Relaxed structures: In0.1875Ga0.8125As/In0.1875Al0.0625Ga0.75As0.75Sb0.25 on GaAs(001)

Each layer is strained to the substrate's lattice, and an alloy is one quasirandom cell.

Bulk In0.1875Al0.0625Ga0.75As0.75Sb0.25, strained in its (001) plane (1 Al, 12 As, 12 Ga, 3 In and 4 Sb atoms), relaxed in r2SCAN+rVV10:
32
Lattice="7.9917 0 0 0 7.9917 0 0 0 12.0538" pbc="T T T"
In 0.016 0.067 0.807
Ga 3.969 0.091 0.799
Al 0.033 3.92 0.819
Ga 3.959 3.915 0.806
As 5.969 4.032 2.169
As 2.024 3.946 2.266
As 5.88 7.944 2.284
As 2.098 0.044 2.378
Ga 2.105 5.946 3.682
Ga 5.857 5.954 3.682
Ga 2.045 2.047 3.8
In 5.963 2.029 3.818
Sb 7.982 5.9 5.165
As 0.112 2.128 5.251
As 3.972 5.956 5.269
As 3.895 2.018 5.36
Ga 3.909 7.984 6.702
In 0.112 0.09 6.778
Ga 3.979 3.987 6.779
Ga 0.016 3.932 6.862
As 5.962 3.921 8.245
Sb 5.898 0.037 8.344
As 2.03 3.965 8.262
As 2.123 0.049 8.36
Ga 2.041 5.978 9.619
Ga 5.954 5.856 9.702
Ga 2.049 2.04 9.821
Ga 5.949 2.101 9.907
As 0.022 2.104 11.243
Sb 0.033 5.898 11.201
Sb 3.962 5.977 11.324
As 3.976 2.027 11.357

A superlattice of the two layers (2 Al, 43 As, 37 Ga, 9 In and 5 Sb atoms), relaxed in r2SCAN:
96
Lattice="7.9917 0 0 0 7.9917 0 0 0 35.5145" pbc="T T T"
Ga 3.98 4.019 0.681
Ga 3.981 7.954 0.657
In 0.014 0.043 0.793
Ga 0.022 3.959 0.775
As 5.956 3.986 2.138
As 2.041 4.011 2.177
As 5.853 7.99 2.217
As 2.14 7.972 2.25
Ga 2.076 2.011 3.611
Ga 5.911 2.01 3.605
Ga 2.056 5.977 3.64
Ga 5.934 5.973 3.596
As 7.988 1.995 4.889
As 7.981 5.991 4.916
As 3.995 2.009 5.145
As 4.006 5.978 5.135
In 7.986 0.005 6.542
In 7.987 3.985 6.544
Ga 3.997 3.996 6.573
Ga 3.997 7.987 6.575
As 5.907 -0.001 8.097
As 2.095 3.994 8.076
As 5.892 3.993 8.081
As 2.081 7.99 8.092
Ga 2.049 2.007 9.499
Ga 5.94 2.007 9.5
Ga 2.047 5.982 9.5
Ga 5.941 5.982 9.5
As 7.988 2.083 10.837
As 7.989 5.906 10.838
As 3.996 1.985 10.988
As 3.994 6.004 10.99
Ga 3.995 0.002 12.433
In 7.984 -0.001 12.373
Ga 3.996 3.992 12.384
Ga 7.986 3.994 12.357
As 1.999 3.988 13.791
As 5.985 3.996 13.807
As 2.068 0.007 13.915
As 5.915 7.99 13.927
Ga 2.02 5.959 15.25
Ga 2.008 2.032 15.28
Ga 5.972 2.029 15.283
Ga 5.958 5.962 15.287
As 0.013 5.901 16.631
As 3.988 2.009 16.729
As 7.987 2.087 16.678
As 3.967 5.984 16.728
Ga 3.984 3.995 18.14
Ga 3.962 0.004 18.159
Al 0.01 4.019 18.167
In 0.019 7.967 18.194
As 5.966 4.073 19.541
As 2.027 3.988 19.595
As 2.103 0.015 19.749
As 5.872 7.912 19.652
In 5.965 2.03 21.147
Ga 2.046 2.061 21.124
Ga 2.107 5.941 21.071
Ga 5.849 5.958 21.085
As 0.113 2.135 22.591
Sb 7.982 5.904 22.551
As 3.897 2.025 22.701
As 3.966 5.957 22.662
Ga 3.912 0.006 24.071
In 0.114 0.108 24.144
Ga 0.016 3.927 24.23
Ga 3.978 3.979 24.153
As 5.964 3.916 25.62
As 2.029 3.963 25.635
Sb 5.902 0.041 25.72
As 2.123 0.059 25.731
Ga 2.045 5.983 26.991
Ga 5.956 5.852 27.081
Ga 2.049 2.044 27.2
Ga 5.951 2.103 27.29
As 0.026 2.109 28.625
Sb 0.041 5.893 28.583
As 3.974 2.034 28.739
Sb 3.962 5.977 28.711
In 0.018 0.069 30.238
Ga 3.975 0.1 30.236
Al 0.048 3.917 30.264
Ga 3.952 3.912 30.259
As 5.977 4.021 31.603
As 2.023 3.937 31.746
As 5.887 7.957 31.72
As 2.1 0.055 31.81
Ga 2.109 5.972 33.125
Ga 5.867 5.952 33.095
Ga 2.044 2.021 33.289
In 5.98 2.033 33.275
Sb 7.976 5.919 34.594
As 3.995 5.969 34.681
As 3.919 2.005 34.834
As 0.106 2.088 34.756
